Relaxed structures from a DFT study of N on O's site in amorphous In-Ga-Zn oxide (In:Ga:Zn = 3:2:1)

They can include metastable forms and reference structures, such as a clean host or a free molecule. Learned potentials proposed many of the starting structures, and made any amorphous part.

A periodic cell (Ga24In36NO101Zn12, charge +1), relaxed in r2SCAN:
174
Lattice="12.9798 0 0 0 12.9798 0 0 0 12.9798" pbc="T T T"
O 2.375 3.317 0.004
O 1.929 6.693 0.074
O 3.682 11.249 0.123
O 4.706 4.784 0.192
Ga 10.1 1.073 0.617
In 8.241 7.579 0.557
O 0.549 9.236 0.572
In 8.301 3.366 0.746
In 11.016 5.132 0.749
O 4.261 8.586 0.808
O 8.261 1.174 0.89
In 4.403 2.872 0.862
Zn 4.149 0.024 1.044
Ga 0.965 3.736 1.154
O 9.003 5.485 1.208
O 12.133 6.875 1.236
O 11.273 12.793 1.187
O 10.332 2.848 1.266
In 9.911 10.821 1.312
Ga 5.78 5.719 1.472
In 0.369 0.45 1.563
Zn 2.886 7.473 1.572
Ga 4.652 10.159 1.642
O 2.568 0.93 1.769
O 9.411 8.697 1.87
O 0.976 11.476 1.908
O 6.785 4.098 1.983
O 5.505 1.511 2.088
O 0.146 2.396 2.126
O 5.377 11.862 2.059
In 7.132 0.14 2.367
O 1.595 4.89 2.499
O 4.3 6.3 2.518
O 6.97 6.777 2.596
In 0.077 9.419 2.625
O 8.495 11.564 2.678
O 4.056 3.515 2.841
O 11.501 4.828 2.923
O 11.241 10.455 2.852
O 1.582 7.832 2.978
O 3.219 10.314 2.961
In 0.086 6.257 3.083
O 5.853 9.551 3.099
In 11.367 2.785 3.212
In 8.212 5.225 3.33
Ga 3.231 5.043 3.39
In 3.336 1.669 3.532
Zn 6.141 2.829 3.546
Ga 10.111 8.187 3.543
Ga 1.72 11.711 3.619
O 10.452 0.922 3.838
O 0.189 0.03 3.924
In 5.631 7.646 3.897
O 11.94 7.978 3.879
In 7.623 10.23 4.073
In 4.654 11.347 4.146
O 7.497 1.341 4.169
In 11.268 11.989 4.192
O 9.508 6.544 4.324
O 9.384 3.628 4.354
O 0.874 10.303 4.442
O 3.029 12.728 4.448
In 2.519 8.967 4.632
Ga 9.15 1.774 4.786
O 6.69 4.332 4.837
O 9.228 9.211 4.816
O 6.502 11.843 4.808
Zn 10.912 5.228 4.888
O 3.907 7.458 4.894
O 4.871 1.839 4.983
O 1.933 2.357 5.006
Ga 0.423 1.322 5.227
O 3.178 4.83 5.226
O 12.909 5.623 5.213
O 12.18 2.695 5.319
O 6.61 8.493 5.59
Zn 12.677 7.575 5.739
O 3.919 10.244 5.75
In 6.386 0.548 6.018
In 4.997 3.672 6.143
In 1.184 4.129 6.051
Zn 8.471 7.807 6.076
O 1.506 7.986 6.244
O 11.136 11.451 6.176
Zn 3.03 1.075 6.308
In 8.28 4.09 6.402
O 9.406 1.933 6.619
In 3.377 6.556 6.649
O 1.037 0.504 6.793
O 10.443 4.721 6.812
O 6.686 2.422 6.918
O 7.936 6.111 6.873
O 11.124 7.738 6.875
Ga 5.764 8.737 7.213
O 4.467 12.954 7.167
Ga 4.242 11.131 7.312
O 7.855 12.527 7.274
O 3.605 2.684 7.395
In 11.244 2.836 7.451
In 12.551 12.184 7.547
O 5.038 5.287 7.576
Zn 1.52 9.264 7.641
In 10.658 9.721 7.605
O 2.026 5.354 7.664
O 8.59 9.248 7.662
O 0.354 3.072 7.83
O 4.023 8.225 7.752
O 5.919 10.488 7.834
Ga 9.477 0.273 7.949
Ga 10.859 6.216 7.881
O 12.774 10.18 8.145
O 11.302 0.809 8.181
Ga 7.804 10.908 8.248
Ga 6.691 5.902 8.259
O 2.719 10.706 8.268
O 7.82 4.036 8.563
O 6.463 7.752 8.594
Ga 7.152 2.309 8.709
O 9.776 11.504 8.702
Zn 4.186 1.038 8.852
Ga 0.852 1.676 8.908
In 3.037 3.983 8.932
O 12.182 5.693 9.02
Zn 0.967 6.345 9.072
O 9.668 6.638 9.244
O 8.601 1.265 9.316
O 1.555 8.146 9.332
O 0.696 12.788 9.368
O 5.816 1.535 9.609
O 2.572 1.925 9.624
O 10.621 3.344 9.649
In 8.192 8.201 9.675
Ga 2.141 11.665 9.71
In 3.592 8.375 9.786
O 10.742 9.004 9.754
O 7.201 5.972 10.139
O 7.82 10.275 10.089
In 9.033 4.869 10.223
In 12.83 9.489 10.238
O 3.64 12.498 10.332
O 1.475 4.874 10.355
O 0.142 2.116 10.646
Ga 9.573 2.1 10.611
O 4.158 4.194 10.607
Zn 10.037 10.775 10.597
In 12.397 4.23 10.702
Ga 10.716 7.297 10.838
O 1.677 10.384 10.936
O 4.764 9.601 10.964
O 11.876 11.172 11.147
In 12.314 0.171 11.156
O 4.321 6.969 11.195
O 12.473 7.699 11.318
In 5.828 5.129 11.36
Zn 6.036 1.148 11.453
O 10.707 5.47 11.541
Ga 4.584 11.369 11.451
O 6.893 3.098 11.619
N 8.399 3.315 11.614
O 9.097 7.833 11.623
In 2.317 1.624 11.684
O 10.509 1.056 11.757
O 6.227 12.139 11.818
In 2.85 5.281 11.907
Ga 7.442 10.723 11.873
Ga 5.306 8.226 12.301
O 4.312 1.317 12.432
O 9.165 11.094 12.402
O 1.04 0.086 12.47
O 6.819 9.27 12.823
O 12.74 4.295 12.876
O 6.43 6.648 12.91
Ga 0.291 7.506 12.947
In 1.601 10.919 12.948

A periodic cell (Ga24In36NO101Zn12, charge +1), relaxed in HSE06:
174
Lattice="12.9798 0 0 0 12.9798 0 0 0 12.9798" pbc="T T T"
O 2.373 3.32 0.001
O 1.939 6.701 0.053
O 3.678 11.262 0.139
O 4.724 4.765 0.19
In 8.254 7.571 0.525
Ga 10.103 1.084 0.602
O 0.567 9.245 0.585
In 8.327 3.386 0.738
In 11.028 5.153 0.754
O 4.264 8.604 0.823
O 8.271 1.192 0.889
In 4.388 2.873 0.881
Zn 4.151 0.031 1.074
Ga 0.958 3.739 1.151
O 9.018 5.497 1.204
O 12.156 6.877 1.231
O 11.287 12.815 1.151
O 10.337 2.853 1.252
In 9.89 10.815 1.315
Ga 5.788 5.706 1.486
In 0.368 0.456 1.57
Zn 2.888 7.467 1.571
Ga 4.639 10.168 1.669
O 2.578 0.964 1.781
O 9.419 8.682 1.841
O 0.994 11.496 1.897
O 6.814 4.091 1.982
O 5.515 1.516 2.076
O 0.135 2.397 2.111
O 5.374 11.863 2.092
In 7.132 0.155 2.336
O 1.602 4.893 2.49
O 4.293 6.288 2.513
O 6.948 6.744 2.644
In 0.063 9.42 2.622
O 8.449 11.554 2.639
O 11.246 10.492 2.829
O 4.062 3.509 2.85
O 11.539 4.822 2.902
O 1.574 7.839 2.977
O 3.219 10.319 2.983
In 0.097 6.261 3.075
O 5.843 9.545 3.116
In 11.358 2.784 3.194
In 8.21 5.209 3.338
Ga 3.232 5.036 3.391
Ga 10.091 8.158 3.523
In 3.334 1.678 3.552
Zn 6.153 2.811 3.552
Ga 1.726 11.71 3.61
O 0.194 0.036 3.901
O 10.467 0.906 3.858
In 5.617 7.647 3.909
O 11.925 7.981 3.858
In 7.606 10.246 4.051
O 7.502 1.301 4.167
In 4.645 11.343 4.172
In 11.303 11.983 4.206
O 9.414 3.609 4.28
O 9.521 6.518 4.298
O 0.868 10.303 4.413
O 3.033 12.731 4.431
In 2.502 8.966 4.639
Ga 9.149 1.78 4.76
O 9.175 9.183 4.764
O 6.734 4.281 4.861
Zn 10.927 5.214 4.868
O 3.886 7.457 4.888
O 6.481 11.806 4.864
O 4.875 1.84 4.985
O 1.931 2.361 5.016
Ga 0.419 1.325 5.208
O 3.185 4.823 5.227
O 12.93 5.622 5.199
O 12.18 2.695 5.298
O 6.578 8.455 5.611
Zn 12.678 7.578 5.723
O 3.882 10.252 5.762
In 6.385 0.54 6.02
In 1.195 4.134 6.046
Zn 8.444 7.809 6.075
In 5.007 3.646 6.163
O 11.173 11.406 6.169
Zn 3 1.052 6.322
O 1.501 8.007 6.253
In 8.296 4.068 6.418
O 9.366 2.018 6.589
In 3.394 6.547 6.643
O 1.028 0.445 6.722
O 10.468 4.726 6.802
O 6.653 2.389 6.945
O 7.96 6.089 6.872
O 11.149 7.744 6.893
Ga 5.765 8.722 7.237
O 4.454 12.945 7.173
Ga 4.239 11.124 7.321
O 7.86 12.528 7.279
O 3.602 2.673 7.42
In 11.242 2.832 7.413
O 5.061 5.286 7.541
In 12.55 12.193 7.54
In 10.675 9.718 7.621
O 2.04 5.348 7.659
Zn 1.518 9.264 7.672
O 8.611 9.254 7.651
O 0.351 3.034 7.804
O 4.038 8.19 7.778
O 5.916 10.476 7.834
Ga 10.87 6.214 7.88
Ga 9.46 0.262 7.977
O 11.264 0.809 8.092
O 12.777 10.204 8.176
Ga 7.807 10.898 8.238
Ga 6.711 5.887 8.251
O 2.728 10.707 8.298
O 7.814 4.028 8.561
O 6.502 7.737 8.591
Ga 7.14 2.308 8.725
O 9.773 11.499 8.702
Zn 4.181 1.058 8.849
In 3.028 3.984 8.939
Ga 0.836 1.718 8.974
O 12.186 5.709 9.035
Zn 0.978 6.345 9.077
O 9.675 6.631 9.241
O 8.603 1.28 9.321
O 1.57 8.148 9.359
O 0.685 12.825 9.355
O 5.813 1.518 9.619
O 10.619 3.359 9.644
O 2.56 1.95 9.666
In 8.216 8.202 9.661
Ga 2.121 11.684 9.713
In 3.598 8.362 9.799
O 10.742 9.007 9.753
O 7.199 5.95 10.136
O 7.82 10.266 10.077
In 9.031 4.873 10.223
In 12.814 9.513 10.253
O 1.472 4.869 10.359
O 3.608 12.513 10.362
Ga 9.575 2.126 10.61
O 4.16 4.25 10.585
Zn 10.029 10.781 10.599
O 0.1 2.131 10.667
In 12.386 4.247 10.711
Ga 10.724 7.294 10.83
O 1.634 10.427 10.949
O 4.727 9.608 10.979
O 11.863 11.202 11.13
In 12.314 0.183 11.193
O 4.335 6.981 11.212
O 12.463 7.735 11.333
In 5.833 5.139 11.369
Zn 6.036 1.142 11.459
O 10.709 5.476 11.542
Ga 4.565 11.374 11.46
O 6.915 3.111 11.564
N 8.383 3.325 11.612
O 9.099 7.822 11.601
O 10.499 1.062 11.742
In 2.345 1.609 11.711
O 6.219 12.121 11.815
In 2.852 5.275 11.906
Ga 7.436 10.71 11.858
Ga 5.301 8.231 12.317
O 9.153 11.074 12.408
O 1.045 0.107 12.477
O 4.322 1.327 12.453
O 6.83 9.247 12.793
O 12.736 4.306 12.877
O 6.434 6.643 12.936
Ga 0.305 7.522 12.946
In 1.609 10.927 12.958

A periodic cell (Ga24In36NO101Zn12, net moment 1 μB), relaxed in r2SCAN:
174
Lattice="12.9798 0 0 0 12.9798 0 0 0 12.9798" pbc="T T T"
O 2.377 3.299 0.029
O 1.874 6.695 0.106
O 3.646 11.196 0.12
O 4.535 4.961 0.279
In 8.253 7.56 0.533
Ga 10.053 1.087 0.561
In 8.093 3.297 0.609
O 0.493 9.211 0.556
In 4.587 2.923 0.747
In 10.953 5.041 0.703
O 8.216 1.111 0.833
O 4.287 8.548 0.841
Ga 0.958 3.743 1.134
O 8.95 5.466 1.149
Zn 4.063 12.962 1.071
O 12.058 6.81 1.198
O 11.18 12.791 1.208
O 10.232 2.842 1.26
In 9.898 10.836 1.324
In 0.258 0.41 1.533
Ga 5.739 5.774 1.511
Zn 2.87 7.46 1.59
Ga 4.642 10.148 1.641
O 9.4 8.696 1.856
O 0.818 11.413 1.854
O 6.739 4.131 2.044
O 5.369 11.846 2.042
O 2.442 0.449 2.108
O 5.435 1.479 2.137
O 0.144 2.372 2.077
In 7.101 0.131 2.348
O 1.547 4.899 2.492
O 4.278 6.315 2.605
O 6.957 6.803 2.62
In 0.072 9.47 2.633
O 3.962 3.467 2.731
O 8.443 11.544 2.652
O 11.48 4.796 2.902
O 3.206 10.389 2.93
O 11.192 10.444 2.893
In 0.046 6.274 3.043
O 1.555 7.867 2.977
O 5.819 9.553 3.137
In 11.358 2.755 3.168
In 8.23 5.217 3.264
Ga 3.202 4.992 3.354
In 3.406 1.633 3.521
Ga 10.099 8.189 3.528
Ga 1.818 11.854 3.453
Zn 6.16 2.838 3.559
O 10.458 0.914 3.83
O 0.195 0.075 3.91
In 5.615 7.641 3.941
O 11.93 7.99 3.861
O 7.509 1.343 4.149
In 7.614 10.224 4.062
In 4.664 11.35 4.16
In 11.331 11.998 4.199
O 9.51 6.529 4.291
O 9.366 3.629 4.379
O 0.924 10.444 4.38
In 2.483 9.048 4.629
O 3.085 12.739 4.601
Ga 9.16 1.769 4.778
O 9.201 9.189 4.812
O 6.518 11.848 4.815
O 6.687 4.351 4.867
Zn 10.916 5.205 4.856
O 3.873 7.548 4.917
O 4.917 1.884 4.984
O 1.973 2.379 4.982
Ga 0.469 1.35 5.21
O 3.196 4.851 5.201
O 12.913 5.634 5.186
O 12.198 2.703 5.293
O 6.597 8.475 5.634
Zn 12.664 7.573 5.719
O 3.959 10.241 5.768
In 6.41 0.56 6.01
In 1.213 4.15 6.02
Zn 8.46 7.805 6.083
In 5.025 3.697 6.157
O 1.478 8.025 6.229
O 11.15 11.467 6.18
Zn 3.091 1.082 6.305
In 8.289 4.129 6.385
O 9.463 1.87 6.604
In 3.372 6.586 6.628
O 1.05 0.575 6.833
O 10.454 4.733 6.78
O 11.096 7.756 6.842
O 6.71 2.405 6.945
O 7.916 6.131 6.915
O 4.538 0.007 7.221
Ga 5.773 8.738 7.263
Ga 4.269 11.162 7.31
O 7.87 12.541 7.284
O 3.633 2.708 7.383
In 11.288 2.835 7.401
In 12.594 12.177 7.532
O 5.03 5.305 7.595
Zn 1.538 9.282 7.633
In 10.662 9.736 7.594
O 2.045 5.377 7.651
O 8.587 9.274 7.661
O 0.398 3.118 7.801
Ga 10.85 6.23 7.847
O 4.036 8.218 7.783
Ga 9.534 0.266 7.909
O 5.929 10.495 7.86
O 12.777 10.176 8.135
O 11.366 0.802 8.187
O 2.719 10.735 8.224
Ga 6.667 5.919 8.304
Ga 7.808 10.935 8.252
O 7.928 3.992 8.525
Ga 7.242 2.278 8.714
O 6.48 7.766 8.668
O 9.812 11.507 8.689
Ga 0.91 1.66 8.809
Zn 4.301 1.054 8.92
In 3.06 3.998 8.924
O 12.178 5.779 9.005
Zn 0.982 6.366 9.04
O 9.642 6.64 9.209
O 8.696 1.247 9.306
O 1.559 8.168 9.322
O 0.746 12.773 9.353
O 10.751 3.348 9.525
O 2.615 1.909 9.584
O 5.891 1.677 9.739
In 8.242 8.261 9.665
O 10.728 9.002 9.736
Ga 2.196 11.667 9.7
In 3.592 8.379 9.81
O 7.838 10.325 10.095
In 9.039 4.867 10.167
O 7.123 5.819 10.159
In 12.844 9.479 10.221
O 1.476 4.902 10.337
O 3.729 12.461 10.269
Ga 9.776 2.087 10.518
O 0.199 2.111 10.583
O 4.113 4.186 10.645
Zn 10.053 10.795 10.598
In 12.427 4.243 10.653
Ga 10.73 7.277 10.798
O 1.698 10.392 10.92
O 4.781 9.599 10.977
In 12.379 0.147 11.093
O 11.905 11.151 11.14
O 4.285 6.98 11.208
O 12.475 7.698 11.295
In 5.811 5.011 11.478
O 10.738 5.464 11.486
Ga 4.589 11.364 11.477
Zn 5.971 1.196 11.598
In 2.249 1.698 11.646
N 8.803 3.325 11.585
O 9.102 7.8 11.591
O 10.59 0.999 11.724
In 2.825 5.321 11.92
Ga 7.44 10.74 11.887
O 6.218 12.152 11.863
Ga 5.31 8.202 12.304
O 6.307 3.039 12.382
O 9.175 11.08 12.398
O 1.032 0.103 12.481
O 4.134 1.211 12.508
O 12.712 4.242 12.844
O 6.833 9.255 12.806
O 6.434 6.633 12.918
In 1.555 10.899 12.936
Ga 0.232 7.489 12.951

A periodic cell (Ga24In36NO101Zn12, net moment 1 μB), relaxed in HSE06:
174
Lattice="12.9798 0 0 0 12.9798 0 0 0 12.9798" pbc="T T T"
O 2.363 3.308 0.019
O 1.875 6.712 0.085
O 3.639 11.204 0.132
O 4.534 4.958 0.281
In 8.264 7.556 0.494
Ga 10.058 1.102 0.552
In 8.089 3.299 0.595
O 0.493 9.222 0.57
In 10.951 5.041 0.704
O 8.222 1.123 0.83
In 4.589 2.928 0.753
O 4.293 8.563 0.852
Ga 0.947 3.742 1.132
O 8.955 5.474 1.145
Zn 4.057 12.968 1.088
O 12.072 6.792 1.189
O 11.182 12.807 1.196
O 10.222 2.849 1.262
In 9.888 10.844 1.325
In 0.256 0.407 1.537
Ga 5.737 5.773 1.523
Zn 2.868 7.457 1.588
Ga 4.628 10.157 1.663
O 9.404 8.687 1.824
O 0.825 11.424 1.852
O 6.754 4.125 2.044
O 2.441 0.46 2.126
O 5.44 1.485 2.134
O 0.134 2.365 2.064
O 5.366 11.847 2.065
In 7.094 0.147 2.322
O 1.543 4.904 2.482
O 4.263 6.307 2.603
In 0.062 9.479 2.636
O 8.409 11.546 2.615
O 3.944 3.455 2.725
O 6.929 6.776 2.664
O 11.498 4.78 2.894
O 3.206 10.396 2.949
O 11.192 10.478 2.879
In 0.045 6.276 3.034
O 1.54 7.874 2.974
In 11.36 2.747 3.16
O 5.809 9.548 3.156
In 8.227 5.21 3.257
Ga 3.196 4.984 3.351
In 3.402 1.638 3.536
Ga 10.076 8.163 3.501
Ga 1.823 11.859 3.454
Zn 6.172 2.826 3.57
O 10.467 0.912 3.836
O 11.912 7.993 3.837
O 0.203 0.082 3.917
In 5.599 7.644 3.96
In 7.6 10.245 4.026
O 7.514 1.313 4.148
In 4.654 11.345 4.184
In 11.358 12.004 4.204
O 9.519 6.505 4.261
O 9.36 3.622 4.376
O 0.923 10.444 4.361
In 2.467 9.047 4.636
O 3.09 12.743 4.598
Ga 9.161 1.765 4.772
Zn 10.925 5.191 4.843
O 9.144 9.163 4.757
O 6.701 4.321 4.885
O 3.85 7.547 4.913
O 6.501 11.818 4.852
O 4.915 1.885 4.989
O 1.975 2.382 4.999
Ga 0.473 1.355 5.219
O 3.194 4.847 5.199
O 12.927 5.635 5.172
O 12.197 2.698 5.284
Zn 12.662 7.578 5.7
O 6.558 8.428 5.669
O 3.923 10.249 5.778
In 6.408 0.551 6.009
In 1.225 4.164 6.018
Zn 8.431 7.816 6.08
In 5.043 3.683 6.176
O 1.469 8.045 6.236
O 11.193 11.444 6.167
Zn 3.092 1.083 6.314
In 8.303 4.133 6.381
O 9.471 1.865 6.593
In 3.397 6.579 6.627
O 1.043 0.562 6.828
O 10.477 4.734 6.776
O 7.937 6.123 6.921
O 11.111 7.764 6.85
O 6.705 2.381 6.951
O 4.533 12.977 7.227
Ga 5.784 8.725 7.305
Ga 4.267 11.153 7.319
O 7.87 12.552 7.286
O 3.654 2.709 7.411
In 11.294 2.834 7.388
In 12.592 12.183 7.539
O 5.062 5.324 7.551
O 8.604 9.295 7.639
In 10.678 9.74 7.596
O 2.064 5.379 7.651
Zn 1.531 9.28 7.66
O 0.406 3.107 7.783
Ga 10.857 6.232 7.844
O 4.062 8.179 7.818
Ga 9.537 0.274 7.904
O 5.93 10.489 7.862
O 11.369 0.809 8.159
O 12.775 10.192 8.159
Ga 7.814 10.944 8.235
Ga 6.675 5.936 8.296
O 2.735 10.719 8.257
O 7.995 3.946 8.498
Ga 7.262 2.262 8.707
O 6.537 7.771 8.697
O 9.825 11.513 8.66
Ga 0.902 1.666 8.824
Zn 4.309 1.067 8.921
In 3.033 3.988 8.936
O 12.173 5.808 9.026
Zn 0.987 6.365 9.042
O 9.642 6.627 9.203
O 8.714 1.24 9.314
O 1.563 8.171 9.347
O 0.746 12.782 9.353
O 10.777 3.345 9.52
O 2.608 1.915 9.602
In 8.307 8.298 9.64
O 5.91 1.674 9.738
O 10.708 9.001 9.724
Ga 2.19 11.669 9.709
In 3.585 8.37 9.826
In 9.036 4.858 10.149
O 7.097 5.729 10.131
O 7.86 10.347 10.08
In 12.824 9.499 10.233
O 1.465 4.898 10.345
O 3.715 12.465 10.287
Ga 9.799 2.093 10.508
O 0.197 2.11 10.587
O 4.099 4.225 10.631
Zn 10.042 10.82 10.586
In 12.422 4.248 10.662
Ga 10.739 7.254 10.786
O 1.659 10.421 10.938
O 4.747 9.603 10.989
In 12.389 0.153 11.107
O 11.887 11.174 11.114
O 4.289 6.989 11.222
O 12.453 7.737 11.312
In 5.795 5.011 11.487
O 10.738 5.455 11.481
Ga 4.576 11.365 11.486
Zn 5.956 1.204 11.597
N 8.818 3.329 11.579
O 9.104 7.778 11.563
O 10.604 1.011 11.72
In 2.245 1.702 11.658
In 2.819 5.32 11.925
Ga 7.439 10.737 11.874
O 6.21 12.138 11.865
Ga 5.306 8.206 12.312
O 6.299 3.048 12.392
O 9.167 11.07 12.405
O 1.028 0.116 12.49
O 4.124 1.226 12.523
O 12.696 4.231 12.846
O 6.846 9.235 12.765
O 6.436 6.628 12.935
In 1.56 10.902 12.95
Ga 0.233 7.506 12.954

A periodic cell (Ga24In36NO101Zn12, charge -1), relaxed in r2SCAN:
174
Lattice="12.9798 0 0 0 12.9798 0 0 0 12.9798" pbc="T T T"
O 2.358 3.29 0.022
O 1.865 6.666 0.11
O 3.601 11.166 0.132
O 4.557 4.932 0.264
In 8.08 3.253 0.531
In 8.243 7.555 0.511
Ga 10.026 1.075 0.575
O 0.505 9.205 0.571
In 10.944 5.047 0.667
In 4.451 2.886 0.787
O 4.294 8.53 0.833
O 8.192 1.067 0.858
Ga 0.931 3.744 1.11
O 8.976 5.532 1.131
Zn 4.008 12.932 1.088
O 12.077 6.795 1.194
O 11.145 12.773 1.222
O 10.193 2.839 1.264
In 9.846 10.823 1.343
In 0.219 0.416 1.523
Ga 5.746 5.748 1.493
Zn 2.861 7.46 1.573
Ga 4.63 10.127 1.64
O 9.385 8.695 1.852
O 0.78 11.42 1.856
O 6.799 4.129 2.042
O 5.352 11.834 2.02
O 2.397 0.454 2.118
O 0.099 2.378 2.057
O 5.361 1.451 2.217
In 7.068 0.134 2.396
O 1.543 4.893 2.461
O 4.281 6.319 2.588
O 6.957 6.792 2.608
In 0.06 9.461 2.64
O 8.421 11.542 2.704
O 3.979 3.485 2.779
O 11.459 4.798 2.899
O 3.188 10.392 2.92
O 11.169 10.425 2.895
In 0.043 6.253 3.049
O 1.558 7.853 2.979
O 5.806 9.559 3.135
In 11.315 2.756 3.162
In 8.289 5.227 3.201
Ga 3.184 5.018 3.338
In 3.383 1.631 3.532
Zn 6.128 2.871 3.547
Ga 10.096 8.202 3.528
Ga 1.768 11.87 3.462
O 10.368 0.909 3.802
O 0.137 0.07 3.91
In 5.625 7.636 3.919
O 11.93 7.978 3.861
In 7.576 10.228 4.124
In 4.632 11.376 4.141
O 7.456 1.375 4.184
In 11.255 12.011 4.173
O 9.516 6.539 4.292
O 9.337 3.656 4.36
O 0.914 10.438 4.378
In 2.487 9.056 4.607
O 3.04 12.741 4.609
Ga 9.122 1.804 4.781
O 9.2 9.197 4.82
O 6.475 11.887 4.816
O 1.878 2.42 4.861
O 6.628 4.317 4.897
Zn 10.929 5.196 4.867
O 3.906 7.592 4.929
O 4.836 1.861 5.056
Ga 0.411 1.383 5.181
O 3.195 4.929 5.178
O 12.945 5.59 5.197
O 12.061 2.641 5.286
O 6.6 8.536 5.607
Zn 12.675 7.527 5.719
O 3.938 10.278 5.761
In 6.38 0.593 6.045
In 1.337 4.133 6.095
Zn 8.449 7.804 6.076
In 4.972 3.713 6.161
O 1.482 8.041 6.207
O 11.134 11.455 6.154
Zn 3.076 1.12 6.305
In 8.252 4.146 6.384
O 9.353 1.966 6.612
In 3.36 6.633 6.629
O 1.035 0.621 6.808
O 10.429 4.764 6.781
O 11.119 7.765 6.849
O 7.849 6.15 6.877
O 6.558 2.402 7.062
O 3.283 2.923 7.182
Ga 5.768 8.761 7.246
O 4.478 0.04 7.282
Ga 4.247 11.179 7.308
O 7.854 12.547 7.27
In 11.241 2.857 7.412
In 12.569 12.216 7.489
O 4.985 5.288 7.644
Zn 1.499 9.309 7.601
In 10.65 9.749 7.573
O 2.049 5.459 7.691
O 8.579 9.277 7.657
O 0.348 3.142 7.789
O 4.028 8.262 7.774
O 5.919 10.522 7.846
Ga 9.48 0.301 7.94
Ga 10.849 6.242 7.856
O 11.309 0.807 8.119
O 12.763 10.224 8.113
O 2.705 10.735 8.232
Ga 6.651 5.892 8.327
Ga 7.809 10.939 8.25
O 7.852 4.076 8.517
O 6.465 7.766 8.629
O 9.77 11.521 8.69
Ga 0.964 1.699 8.755
Ga 7.206 2.351 8.805
In 3.127 4.062 8.925
O 12.181 5.807 9.016
Zn 4.338 0.915 9.057
Zn 0.985 6.396 9.079
O 9.628 6.659 9.2
O 8.674 1.298 9.308
O 1.522 8.219 9.298
O 0.733 12.813 9.318
O 2.673 1.925 9.539
O 10.735 3.359 9.537
In 8.196 8.241 9.667
O 10.737 9.026 9.718
Ga 2.147 11.677 9.688
O 5.865 1.694 9.827
In 3.551 8.447 9.795
O 7.82 10.316 10.091
In 9.034 4.921 10.232
O 7.081 5.887 10.193
In 12.825 9.52 10.2
O 1.511 4.913 10.35
O 3.691 12.426 10.295
O 0.237 2.133 10.544
Ga 9.649 2.202 10.605
O 4.191 4.206 10.635
In 12.424 4.257 10.629
Zn 10.028 10.803 10.593
Ga 10.74 7.319 10.786
O 1.674 10.41 10.92
In 12.325 0.215 11.049
O 4.797 9.609 10.964
O 11.88 11.209 11.098
O 4.185 7.048 11.191
O 12.48 7.758 11.301
N 8.511 3.376 11.476
In 5.985 4.757 11.51
O 10.782 5.535 11.48
Ga 4.558 11.342 11.51
In 2.216 1.704 11.615
O 9.105 7.836 11.576
Zn 5.968 1.148 11.679
O 10.549 1.066 11.734
In 2.913 5.377 11.891
Ga 7.418 10.713 11.883
O 6.193 12.124 11.878
Ga 5.299 8.152 12.28
O 9.149 11.069 12.403
O 0.97 0.116 12.463
O 4.048 1.148 12.517
O 6.159 2.885 12.564
O 12.68 4.201 12.818
O 6.818 9.222 12.791
O 6.432 6.594 12.89
Ga 0.24 7.489 12.946
In 1.505 10.921 12.933
